Relaxed crystal structures

CuNi9O10 (P-1), relaxed in HSE06:
{"group": "P-1", "cell": {"a": 5.105, "b": 5.923, "c": 6.572, "alpha": 102.61, "beta": 97.51, "gamma": 105.77}, "sites": [["Cu", "1a", 0, 0, 0], ["Ni", "1c", 0, 0.5, 0], ["Ni", "2i", 0.2002, 0.9004, 0.4006], ["Ni", "2i", 0.2021, 0.402, 0.3993], ["Ni", "2i", 0.3973, 0.2963, 0.8012], ["Ni", "2i", 0.3999, 0.796, 0.7999], ["O", "2i", 0.0968, 0.4474, 0.6986], ["O", "2i", 0.0996, 0.9496, 0.7031], ["O", "2i", 0.2917, 0.8569, 0.097], ["O", "2i", 0.3161, 0.3715, 0.1071], ["O", "2i", 0.4985, 0.247, 0.4986]]}

CuFeO2 (P42/mmc), relaxed in HSE06:
{"group": "P4_2/mmc", "cell": {"a": 3.198, "c": 11.177}, "sites": [["Fe", "2e", 0, 0, 0.25], ["Cu", "2c", 0, 0.5, 0], ["O", "4i", 0, 0.5, 0.1629]]}

CuFeO2 (P3221), relaxed in HSE06:
{"group": "P3_221", "cell": {"a": 5.362, "c": 6.68}, "sites": [["Fe", "3a", 0.446, 0, "2/3"], ["Cu", "3b", 0.1231, 0, "1/6"], ["O", "6c", 0.3957, 0.2892, 0.7864]]}

CuFeO2 (Pnma), relaxed in HSE06:
{"group": "Pnma", "cell": {"a": 5.677, "b": 3.22, "c": 11.73}, "sites": [["Fe", "4c", 0.2525, 0.25, 0.3295], ["Cu", "4c", 0.702, 0.25, 0.4496], ["O", "4c", 0.5784, 0.25, 0.3047], ["O", "4c", 0.1784, 0.75, 0.4048]]}

CuFeO2 (I-4m2), relaxed in HSE06:
{"group": "I-4m2", "cell": {"a": 3.199, "c": 11.175}, "sites": [["Fe", "2a", 0, 0, 0], ["Cu", "2c", 0, 0.5, 0.25], ["O", "4f", 0, 0.5, 0.0871]]}

CuFeO2 (Pmc21), relaxed in HSE06:
{"group": "Pmc2_1", "cell": {"a": 3.185, "b": 5.606, "c": 5.335}, "sites": [["Fe", "2a", 0, 0.1714, 0.199], ["Cu", "2b", 0.5, 0.6741, 0.2115], ["O", "2a", 0, 0.1321, 0.5476], ["O", "2b", 0.5, 0.3226, 0.0966]]}

CuFeO2 (I41/a), relaxed in HSE06:
{"group": "I4_1/a", "origin": 1, "cell": {"a": 11.305, "c": 7.426}, "sites": [["Fe", "16f", 0.0952, 0.1722, 0.9163], ["Cu", "16f", 0.8828, 0.2631, 0.7329], ["O", "16f", 0.9304, 0.1598, 0.9115], ["O", "16f", 0.1679, 0.1355, 0.6979]]}

CuFe5O8 (P2/c), relaxed in HSE06:
{"group": "P2/c", "cell": {"a": 8.267, "b": 5.941, "c": 14.685, "beta": 123.97}, "sites": [["Cu", "4g", 0.226, 0.2458, 0.4998], ["Fe", "2e", 0, 0.2805, 0.25], ["Fe", "2f", 0.5, 0.7773, 0.25], ["Fe", "4g", 0.0062, 0.2314, 0.6309], ["Fe", "4g", 0.2563, 0.2722, 0.1309], ["Fe", "4g", 0.3763, 0.0183, 0.3763], ["Fe", "4g", 0.3784, 0.4845, 0.8788], ["O", "4g", 0.0114, 0.2489, 0.0014], ["O", "4g", 0.1222, 0.4848, 0.865], ["O", "4g", 0.1255, 0.0315, 0.3708], ["O", "4g", 0.2461, 0.2627, 0.256], ["O", "4g", 0.2647, 0.2189, 0.7556], ["O", "4g", 0.3799, 0.4589, 0.6291], ["O", "4g", 0.3983, 0.0233, 0.1358], ["O", "4g", 0.4737, 0.2301, 0.5019]]}

Cu20Fe2O13 (C2), relaxed in HSE06:
{"group": "C2", "cell": {"a": 10.492, "b": 5.799, "c": 15.828, "beta": 100.28}, "sites": [["Fe", "4c", 0.8425, 0.1648, 0.0223], ["O", "2a", 0, 0.2377, 0], ["O", "4c", 0.7497, 0.4345, 0.0475], ["O", "4c", 0.8901, 0.0025, 0.1319], ["O", "4c", 0.5891, 0.0021, 0.2198], ["O", "4c", 0.2707, 0.0003, 0.2858], ["O", "4c", 0.9688, -0.0004, 0.3803], ["O", "4c", 0.6519, -0.0003, 0.4569], ["Cu", "4c", 0.7553, 0.4776, 0.1652], ["Cu", "4c", 0.2442, 0.4921, 0.1817], ["Cu", "4c", 0.4907, 0.2533, 0.1754], ["Cu", "4c", 0.4963, 0.7383, 0.185], ["Cu", "4c", 0.6209, 0.002, 0.3384], ["Cu", "4c", 0.62, 0.4996, 0.3332], ["Cu", "4c", 0.8697, 0.2511, 0.3342], ["Cu", "4c", 0.8699, 0.7488, 0.3339], ["Cu", "2b", 0, -0.0005, 0.5], ["Cu", "2b", 0, 0.4997, 0.5], ["Cu", "4c", 0.25, 0.2497, 0.5]]}

Cu5FeO4 (P-1), relaxed in HSE06:
{"group": "P-1", "cell": {"a": 5.888, "b": 6.086, "c": 18.677, "alpha": 96.64, "beta": 95.91, "gamma": 57.61}, "sites": [["Fe", "2i", 0.7177, 0.5348, 0.097], ["Fe", "2i", 0.0358, 0.8491, 0.0567], ["O", "2i", 0.8133, 0.7457, 0.0707], ["O", "2i", 0.3473, 0.7088, 0.1185], ["O", "2i", 0.8531, 0.2185, 0.0409], ["O", "2i", 0.9168, 0.4244, 0.1898], ["O", "2i", 0.6182, 0.1071, 0.2639], ["O", "2i", 0.2845, 0.7902, 0.3193], ["O", "2i", 0.984, 0.4734, 0.3993], ["O", "2i", 0.6508, 0.1591, 0.4633], ["Cu", "2i", 0.2989, 0.7558, 0.2176], ["Cu", "2i", 0.7821, 0.2599, 0.2317], ["Cu", "2i", 0.2682, 0.2665, 0.2262], ["Cu", "2i", 0.7868, 0.758, 0.2339], ["Cu", "2i", 0.6339, 0.1342, 0.3636], ["Cu", "2i", 0.1353, 0.6317, 0.3597], ["Cu", "2i", 0.6331, 0.6327, 0.3602], ["Cu", "2i", 0.1356, 0.1308, 0.36], ["Cu", "1b", 0, 0, 0.5], ["Cu", "1g", 0, 0.5, 0.5], ["Cu", "1f", 0.5, 0, 0.5], ["Cu", "1h", 0.5, 0.5, 0.5]]}

Cu16Fe6O17 (C2), relaxed in HSE06:
{"group": "C2", "cell": {"a": 10.491, "b": 5.689, "c": 19.851, "beta": 105.92}, "sites": [["Fe", "4c", 0.4665, 0.9049, 0.1735], ["Fe", "4c", 0.7692, 0.8977, 0.1332], ["Fe", "4c", 0.8491, 0.0941, 0.0213], ["O", "2a", 0, 0.0451, 0], ["O", "4c", 0.7569, 0.8149, 0.0376], ["O", "4c", 0.8619, 0.1775, 0.1168], ["O", "4c", 0.6152, 0.9673, 0.1498], ["O", "4c", 0.8726, 0.6721, 0.1931], ["O", "4c", 0.532, 0.7416, 0.2633], ["O", "4c", 0.2486, 0.7409, 0.3389], ["O", "4c", 0.4359, 0.2402, 0.3881], ["O", "4c", 0.6521, 0.7395, 0.4669], ["Cu", "4c", 0.3988, 0.2183, 0.2893], ["Cu", "4c", 0.3952, 0.7302, 0.3052], ["Cu", "4c", 0.1411, 0.9912, 0.3001], ["Cu", "4c", 0.6471, 0.9786, 0.3074], ["Cu", "4c", 0.2987, 0.741, 0.4362], ["Cu", "4c", 0.2954, 0.2391, 0.4285], ["Cu", "4c", 0.544, 0.9917, 0.4291], ["Cu", "4c", 0.0444, 0.9877, 0.4289]]}

Cu5FeO4 (C2), relaxed in HSE06:
{"group": "C2", "cell": {"a": 10.578, "b": 5.61, "c": 18.637, "beta": 94.25}, "sites": [["Fe", "4c", 0.9131, 0.1713, 0.0952], ["Fe", "4c", 0.2308, 0.165, 0.0523], ["O", "4c", 0.0731, 0.228, 0.0758], ["O", "4c", 0.822, 0.4544, 0.1155], ["O", "4c", 0.3024, 0.4736, 0.0345], ["O", "4c", 0.9405, -0.0033, 0.1852], ["O", "4c", 0.6317, -0.003, 0.263], ["O", "4c", 0.2991, -0.0037, 0.316], ["O", "4c", 0.988, -0.0044, 0.3994], ["O", "4c", 0.6557, -0.0044, 0.4618], ["Cu", "4c", 0.8045, 0.4846, 0.2145], ["Cu", "4c", 0.2897, 0.4879, 0.2287], ["Cu", "4c", 0.5377, 0.2475, 0.2233], ["Cu", "4c", 0.5412, 0.732, 0.2315], ["Cu", "4c", 0.6442, -0.0027, 0.3624], ["Cu", "4c", 0.6436, 0.4955, 0.3577], ["Cu", "4c", 0.8932, 0.2467, 0.3584], ["Cu", "4c", 0.8934, 0.7448, 0.3584], ["Cu", "2b", 0, -0.0045, 0.5], ["Cu", "2b", 0, 0.4956, 0.5], ["Cu", "4c", 0.25, 0.2456, 0.5]]}

Cu5FeO4 (I-4m2), relaxed in HSE06:
{"group": "I-4m2", "cell": {"a": 8.048, "c": 5.537}, "sites": [["Fe", "2a", 0, 0, 0], ["Cu", "2b", 0, 0, 0.5], ["Cu", "8h", 0.1669, 0.6669, 0.25], ["O", "8i", 0, 0.1791, 0.2192]]}

Cu5FeO4 (P-1), relaxed in r2SCAN+U:
{"group": "P-1", "cell": {"a": 5.806, "b": 6.008, "c": 19.05, "alpha": 96.97, "beta": 96.2, "gamma": 56.8}, "sites": [["Fe", "2i", 0.7011, 0.5435, 0.096], ["Fe", "2i", 0.018, 0.857, 0.0561], ["O", "2i", 0.7765, 0.7721, 0.0697], ["O", "2i", 0.3284, 0.711, 0.1195], ["O", "2i", 0.8425, 0.2283, 0.0375], ["O", "2i", 0.9153, 0.4173, 0.185], ["O", "2i", 0.6217, 0.1045, 0.2653], ["O", "2i", 0.2797, 0.786, 0.3162], ["O", "2i", 0.985, 0.4735, 0.4013], ["O", "2i", 0.6478, 0.1569, 0.4606], ["Cu", "2i", 0.286, 0.7563, 0.2167], ["Cu", "2i", 0.7867, 0.2583, 0.2327], ["Cu", "2i", 0.2657, 0.2639, 0.227], ["Cu", "2i", 0.7907, 0.7472, 0.2354], ["Cu", "2i", 0.6333, 0.1324, 0.3629], ["Cu", "2i", 0.1327, 0.6283, 0.3582], ["Cu", "2i", 0.633, 0.6295, 0.3583], ["Cu", "2i", 0.1333, 0.1296, 0.3587], ["Cu", "1b", 0, 0, 0.5], ["Cu", "1g", 0, 0.5, 0.5], ["Cu", "1f", 0.5, 0, 0.5], ["Cu", "1h", 0.5, 0.5, 0.5]]}
